Relaxed structures: In0.375Ga0.625As0.3125Sb0.6875/In0.25Al0.75As on In0.625Al0.375As(001)

Each layer is strained to the substrate's lattice, and an alloy is one quasirandom cell.

Bulk In0.25Al0.75As, strained in its (001) plane (12 Al, 16 As and 4 In atoms), relaxed in r2SCAN+rVV10:
32
Lattice="8.3835 0 0 0 8.3835 0 0 0 11.1916" pbc="T T T"
Al 4.237 4.207 0.674
Al 8.336 4.21 0.672
Al 4.243 8.367 0.676
In 8.33 8.363 0.673
As 2.094 4.191 1.923
As 2.193 0.001 2.008
As 6.285 4.204 2.121
As 6.186 8.376 2.207
In 2.11 2.117 3.525
Al 6.271 2.113 3.532
In 2.111 6.267 3.523
Al 6.272 6.274 3.523
As 4.288 2.105 5.011
As 8.287 2.096 4.984
As 4.302 6.278 4.986
As 8.275 6.288 4.959
Al 4.234 4.205 6.321
Al 8.334 4.206 6.315
Al 4.237 8.368 6.328
Al 8.338 8.369 6.321
As 2.102 4.289 7.581
As 2.095 8.287 7.609
As 6.289 0 7.742
As 6.274 4.192 7.716
In 2.118 2.11 9.065
Al 6.273 2.112 9.075
Al 2.114 6.271 9.058
Al 6.275 6.272 9.073
As 8.377 6.188 10.381
As 8.279 2.194 10.468
As 4.206 6.286 10.466
As 4.304 2.095 10.552

A superlattice of the two layers (17 Al, 30 As, 15 Ga, 16 In and 18 Sb atoms), relaxed in r2SCAN:
96
Lattice="8.3835 0 0 0 8.3835 0 0 0 35.7565" pbc="T T T"
Ga 8.33 4.226 0.684
Ga 4.243 0.004 0.777
Ga 4.25 4.186 0.792
In 8.352 8.355 0.754
Sb 2.063 4.239 2.211
Sb 6.329 4.235 2.359
Sb 2.19 8.326 2.383
Sb 6.211 8.323 2.477
Ga 2.13 6.213 3.907
In 2.041 2.163 4.022
Ga 6.266 6.239 4.014
In 6.371 2.126 4.134
Sb 0.04 6.269 5.487
Sb 4.161 6.141 5.564
As 0.054 2.13 5.688
Sb 4.166 2.21 5.758
In 0.109 0.051 7.224
In 0.012 4.16 7.318
In 4.09 8.317 7.252
Ga 4.178 4.224 7.364
As 2.206 4.195 8.813
As 6.176 4.178 8.798
As 2.104 0.025 8.916
Sb 6.288 0.01 8.89
Ga 6.251 6.159 10.24
Ga 2.137 6.273 10.166
Ga 2.207 2.142 10.252
Ga 6.162 2.218 10.32
Sb 0.013 2.224 11.713
Sb 0.024 6.164 11.669
As 4.166 2.122 11.79
Sb 4.171 6.293 11.803
Ga 4.18 0.118 13.268
Ga 4.155 4.103 13.259
In 0 8.36 13.297
Ga 0.042 4.221 13.367
Sb 6.26 4.225 14.808
Sb 2.132 4.22 14.905
Sb 6.191 8.362 14.931
Sb 2.181 8.362 14.962
Ga 6.212 6.25 16.441
Ga 2.17 6.269 16.513
In 6.347 2.147 16.617
In 2.037 2.123 16.694
Sb 8.354 6.192 17.949
Sb 4.225 6.266 18.146
As 8.351 2.2 18.256
Sb 4.224 2.102 18.352
In 8.327 0.006 19.651
Al 8.339 4.167 19.678
Al 4.229 4.23 19.823
Al 4.241 8.331 19.804
As 2.058 4.213 20.998
As 2.155 8.36 21.066
As 6.32 4.199 21.182
As 6.228 8.372 21.261
In 2.096 2.11 22.562
Al 6.283 2.106 22.585
In 2.075 6.271 22.606
Al 6.297 6.272 22.573
As 4.284 2.102 24.032
As 8.288 2.093 24.033
As 4.304 6.275 24.007
As 8.261 6.286 24.038
Al 4.233 4.203 25.341
Al 4.237 8.366 25.344
Al 8.332 4.197 25.361
Al 8.335 8.373 25.362
As 2.105 4.285 26.601
As 2.097 8.286 26.62
As 6.267 4.187 26.737
As 6.283 0.001 26.756
In 2.114 2.104 28.074
Al 6.271 2.105 28.081
Al 2.111 6.274 28.061
Al 6.272 6.274 28.075
As 8.373 6.191 29.375
As 4.303 2.085 29.538
As 8.274 2.187 29.471
As 4.202 6.294 29.45
Al 4.232 4.204 30.814
Al 8.329 4.212 30.848
Al 4.238 8.367 30.853
In 8.325 8.357 30.869
As 2.108 4.187 32.057
As 2.199 0.004 32.189
As 6.254 4.207 32.264
As 6.172 8.372 32.389
In 2.127 2.138 33.681
Al 6.251 2.129 33.672
In 2.157 6.246 33.665
Al 6.241 6.256 33.68
As 8.29 6.207 35.008
As 8.275 2.179 35.066
As 4.298 2.111 35.183
As 4.301 6.27 35.19
